Relaxed structures: P63/mmc Dy(0001) on Fd-3m LaPt2(111)

7 cells of Dy(0001) on 3 of LaPt2(111), with [1-540] along [1-21]; the film is strained by −0.2% and −0.2% in the plane and +0.2% along its normal. The learned potential PET-MAD placed the film on the substrate, for up to three pairs of terminations. DFT then relaxed up to 6 Å on each side of the interface, with the rest of the substrate held and the rest of the film rigid, and the same atoms of each slab alone.

The interface (Dy35La18Pt36), relaxed in r2SCAN+rVV10:
89
Lattice="0 9.554 0 -8.274 -4.777 0 0 0 40.32" pbc="T T F"
La -2.763 -1.581 6.919
La -5.521 3.196 6.919
La -0.005 3.196 6.919
Pt -5.511 -1.576 8.43
Pt -6.874 0.794 8.432
Pt -4.138 0.788 8.425
Pt -1.358 0.794 8.432
Pt -8.269 3.201 8.43
Pt -2.753 3.201 8.43
Pt -6.896 5.565 8.425
Pt -4.116 5.571 8.432
Pt -1.38 5.565 8.425
La -8.273 -1.588 10.195
La -2.757 -1.588 10.195
La -5.515 3.189 10.195
Pt -5.516 -3.186 10.689
Pt -2.758 1.591 10.689
Pt 0 6.368 10.689
La -5.519 0.003 11.251
La -0.003 0.003 11.251
La -2.76 4.78 11.251
Pt -6.895 -2.388 12.937
Pt -4.137 -2.388 12.937
Pt -2.758 0 12.937
Pt -6.895 2.389 12.937
Pt -4.137 2.389 12.937
Pt -1.379 2.389 12.937
Pt -5.516 4.777 12.937
Pt 0 4.777 12.937
Pt -1.379 7.165 12.937
La -5.538 0.011 14.639
La -2.753 4.75 14.64
La -8.247 4.79 14.637
Pt -8.273 -1.593 15.163
Pt -5.511 3.186 15.17
Pt -2.753 7.956 15.198
La -2.78 1.532 15.765
La -5.448 6.383 15.772
La -0.038 6.421 15.771
Pt -6.845 -0.832 17.38
Pt -5.452 1.591 17.382
Pt -0.061 1.567 17.379
Pt -6.922 3.925 17.389
Pt -4.165 4.032 17.386
Pt -1.367 4.046 17.383
Pt -4.106 -0.8 17.504
Pt -2.775 6.394 17.511
Pt -1.397 8.735 17.499
La -5.978 -3.22 19.098
La -8.012 1.219 19.097
La -2.552 2.003 19.092
Pt -5.104 0.223 19.831
Pt -0.021 9.073 19.832
Pt -3.196 5.038 19.851
Dy -2.762 -1.59 20.055
Dy -6.32 -0.867 21.995
Dy -0.379 1.124 21.983
Dy -4.09 1.766 22.027
Dy -7.501 2.659 22.049
Dy -1.606 4.517 21.986
Dy -5.017 5.149 22.05
Dy -6.736 -2.963 24.796
Dy -7.856 0.484 24.799
Dy -2.007 2.546 24.79
Dy -5.538 3.204 24.802
Dy -4.342 -0.263 24.878
Dy -3.13 5.959 24.87
Dy -0.861 8.683 24.877
Dy -2.77 -1.572 27.594
Dy -6.316 -0.889 27.594
Dy -0.406 1.158 27.594
Dy -3.952 1.84 27.594
Dy -7.498 2.523 27.594
Dy -1.588 4.57 27.594
Dy -5.134 5.252 27.594
Dy -6.709 -2.938 30.459
Dy -4.345 -0.208 30.459
Dy -7.891 0.474 30.459
Dy -1.981 2.522 30.459
Dy -5.527 3.204 30.459
Dy -3.163 5.934 30.459
Dy -0.799 8.664 30.459
Dy -2.77 -1.583 33.208
Dy -6.316 -0.901 33.208
Dy -0.406 1.147 33.208
Dy -3.952 1.829 33.208
Dy -7.498 2.511 33.208
Dy -1.588 4.559 33.208
Dy -5.134 5.241 33.208

The strained slab of P63/mmc Dy(0001) alone (Dy35), relaxed in r2SCAN+rVV10:
35
Lattice="0 9.554 0 -8.274 -4.777 0 0 0 25.6" pbc="T T F"
Dy -2.771 -1.583 7.257
Dy -6.317 -0.901 7.257
Dy -0.407 1.146 7.257
Dy -3.953 1.829 7.257
Dy -7.499 2.511 7.257
Dy -1.589 4.559 7.257
Dy -5.135 5.241 7.257
Dy -6.707 -2.938 9.981
Dy -4.343 -0.208 9.981
Dy -7.889 0.475 9.981
Dy -1.979 2.522 9.981
Dy -5.525 3.204 9.981
Dy -3.161 5.934 9.981
Dy -0.797 8.664 9.981
Dy -2.768 -1.58 12.8
Dy -6.314 -0.898 12.8
Dy -0.404 1.15 12.8
Dy -3.95 1.832 12.8
Dy -7.496 2.515 12.8
Dy -1.586 4.562 12.8
Dy -5.132 5.244 12.8
Dy -6.707 -2.946 15.665
Dy -4.343 -0.216 15.665
Dy -7.888 0.466 15.665
Dy -1.979 2.513 15.665
Dy -5.525 3.196 15.665
Dy -3.161 5.926 15.665
Dy -0.797 8.655 15.665
Dy -2.767 -1.591 18.414
Dy -6.313 -0.909 18.414
Dy -0.403 1.138 18.414
Dy -3.949 1.821 18.414
Dy -7.495 2.503 18.414
Dy -1.585 4.55 18.414
Dy -5.131 5.233 18.414

The interface (Dy35La18Pt36), relaxed in r2SCAN+rVV10:
89
Lattice="0 9.554 0 -8.274 -4.777 0 0 0 40.32" pbc="T T F"
Pt -6.918 -3.99 7.429
Pt -5.517 -1.558 7.433
Pt -6.87 0.788 7.428
Pt -4.16 0.787 7.429
Pt -1.354 0.788 7.428
Pt -2.759 3.219 7.433
Pt -4.112 5.565 7.428
Pt -1.402 5.564 7.429
Pt -0.001 7.996 7.433
La -2.761 -1.589 8.476
La -5.519 3.188 8.476
La -0.003 3.188 8.476
Pt -2.759 1.59 9.61
Pt -5.517 6.367 9.61
Pt -0.001 6.367 9.61
La -5.52 0.001 10.091
La -0.004 0.001 10.091
La -2.762 4.778 10.091
Pt -6.895 -2.388 11.804
Pt -4.137 -2.388 11.804
Pt -2.758 0 11.804
Pt -6.895 2.389 11.804
Pt -4.137 2.389 11.804
Pt -1.379 2.389 11.804
Pt -5.516 4.777 11.804
Pt 0 4.777 11.804
Pt -1.379 7.165 11.804
La -5.516 0 13.492
La 0 0 13.492
La -2.758 4.777 13.492
Pt -8.269 -1.577 14.029
Pt -2.778 -1.587 14.032
Pt -5.509 3.167 14.03
La -5.534 -3.178 14.593
La -8.265 1.603 14.589
La -2.759 1.577 14.595
Pt -6.875 -0.787 16.326
Pt -4.162 -0.784 16.339
Pt -1.382 -0.793 16.26
Pt -5.518 1.566 16.328
Pt -0.002 1.59 16.257
Pt -6.9 3.979 16.252
Pt -4.12 3.983 16.282
Pt -1.392 3.995 16.294
Pt -2.763 6.352 16.285
La -2.768 1.767 17.921
La -5.344 6.293 17.915
La -0.14 6.254 17.914
Pt -8.266 4.765 18.545
La -8.169 -1.7 18.895
La -2.714 -1.479 18.891
La -5.618 3.163 18.878
Pt -5.525 0.016 19.31
Pt -2.768 4.791 19.649
Dy -0.031 0.009 21.314
Dy -3.723 0.784 21.449
Dy -7.114 1.214 21.44
Dy -5.782 -1.945 21.453
Dy -1.436 3.435 21.757
Dy -4.634 4.308 21.769
Dy -2.281 6.627 21.773
Dy -3.977 -1.347 24.308
Dy -7.52 -0.652 24.296
Dy -1.647 1.316 24.345
Dy -5.155 2.077 24.306
Dy -6.381 5.545 24.346
Dy -0.365 7.532 24.348
Dy -2.791 4.796 24.544
Dy -5.942 -2.013 27.131
Dy -0.032 0.034 27.131
Dy -3.578 0.717 27.131
Dy -7.124 1.399 27.131
Dy -1.214 3.446 27.131
Dy -4.76 4.129 27.131
Dy -2.396 6.859 27.131
Dy -3.971 -1.332 29.996
Dy -7.517 -0.649 29.996
Dy -1.607 1.398 29.996
Dy -5.153 2.08 29.996
Dy -2.789 4.81 29.996
Dy -6.335 5.493 29.996
Dy -0.425 7.54 29.996
Dy -5.941 -2.024 32.745
Dy -0.031 0.023 32.745
Dy -3.577 0.705 32.745
Dy -7.123 1.388 32.745
Dy -1.213 3.435 32.745
Dy -4.759 4.117 32.745
Dy -2.395 6.847 32.745

The interface (Dy35La18Pt36), relaxed in r2SCAN+rVV10:
89
Lattice="0 9.554 0 -8.274 -4.777 0 0 0 40.32" pbc="T T F"
Pt -8.26 -4.752 7.422
Pt -5.502 0.025 7.422
Pt -2.744 4.802 7.422
La -2.762 -1.587 7.716
La -5.52 3.19 7.716
La -0.004 3.19 7.716
Pt -5.523 -1.592 9.629
Pt -6.891 0.802 9.634
Pt -4.13 0.787 9.639
Pt -1.375 0.802 9.634
Pt -2.765 3.185 9.629
Pt -6.888 5.564 9.639
Pt -4.133 5.579 9.634
Pt -1.372 5.564 9.639
Pt -0.007 7.962 9.629
La -2.759 -1.593 11.245
La -5.518 3.184 11.245
La -0.002 3.184 11.245
Pt -2.759 1.59 11.857
Pt -5.517 6.367 11.857
Pt -0.001 6.367 11.857
La -5.52 -0.001 12.409
La -0.004 -0.001 12.409
La -2.762 4.776 12.409
Pt -6.895 -2.388 14.087
Pt -4.137 -2.388 14.087
Pt -2.758 0 14.087
Pt -6.895 2.389 14.087
Pt -4.137 2.389 14.087
Pt -1.379 2.389 14.087
Pt -5.516 4.777 14.087
Pt 0 4.777 14.087
Pt -1.379 7.165 14.087
La -5.509 0.003 15.848
La -0.014 -0.007 15.848
La -2.73 4.756 15.846
Pt -2.744 -1.578 16.334
Pt -5.513 3.168 16.33
Pt -0.007 3.177 16.338
La -5.497 6.355 16.671
La -8.264 1.587 16.811
La -2.759 1.585 16.867
Pt -6.898 3.925 18.649
Pt -2.725 6.392 18.643
Pt -6.948 -0.786 18.654
Pt -4.099 -0.764 18.673
Pt -1.4 -0.798 18.729
Pt -5.517 1.593 18.707
Pt -0.064 1.601 18.673
Pt -4.133 3.922 18.665
Pt -1.382 3.957 18.718
La -5.527 -3.191 19.755
La -0.015 6.357 20.093
La -2.778 1.589 20.206
Dy -5.625 -0.153 21.18
Dy -8.11 4.74 21.19
Dy -2.815 4.916 21.163
Dy -2.739 -1.48 21.317
Dy -5.444 3.113 21.282
Dy -0.114 3.111 21.31
Dy -5.499 6.359 22.834
Dy -8.263 1.645 23.744
Dy -1.049 0.421 24.2
Dy -4.597 0.81 24.152
Dy -2.495 3.759 24.223
Dy -7.288 -1.551 24.541
Dy -5.943 4.018 24.569
Dy -3.236 7.216 24.573
Dy -5.476 -3.109 27.106
Dy -3.112 -0.379 27.106
Dy -6.658 0.304 27.106
Dy -0.748 2.351 27.106
Dy -4.294 3.033 27.106
Dy -7.84 3.716 27.106
Dy -1.93 5.763 27.106
Dy -7.051 -1.745 29.971
Dy -1.141 0.303 29.971
Dy -4.687 0.985 29.971
Dy -8.233 1.667 29.971
Dy -2.323 3.715 29.971
Dy -5.869 4.397 29.971
Dy -3.505 7.127 29.971
Dy -5.476 -3.12 32.72
Dy -3.112 -0.39 32.72
Dy -6.658 0.292 32.72
Dy -0.748 2.339 32.72
Dy -4.294 3.022 32.72
Dy -7.84 3.704 32.72
Dy -1.93 5.752 32.72
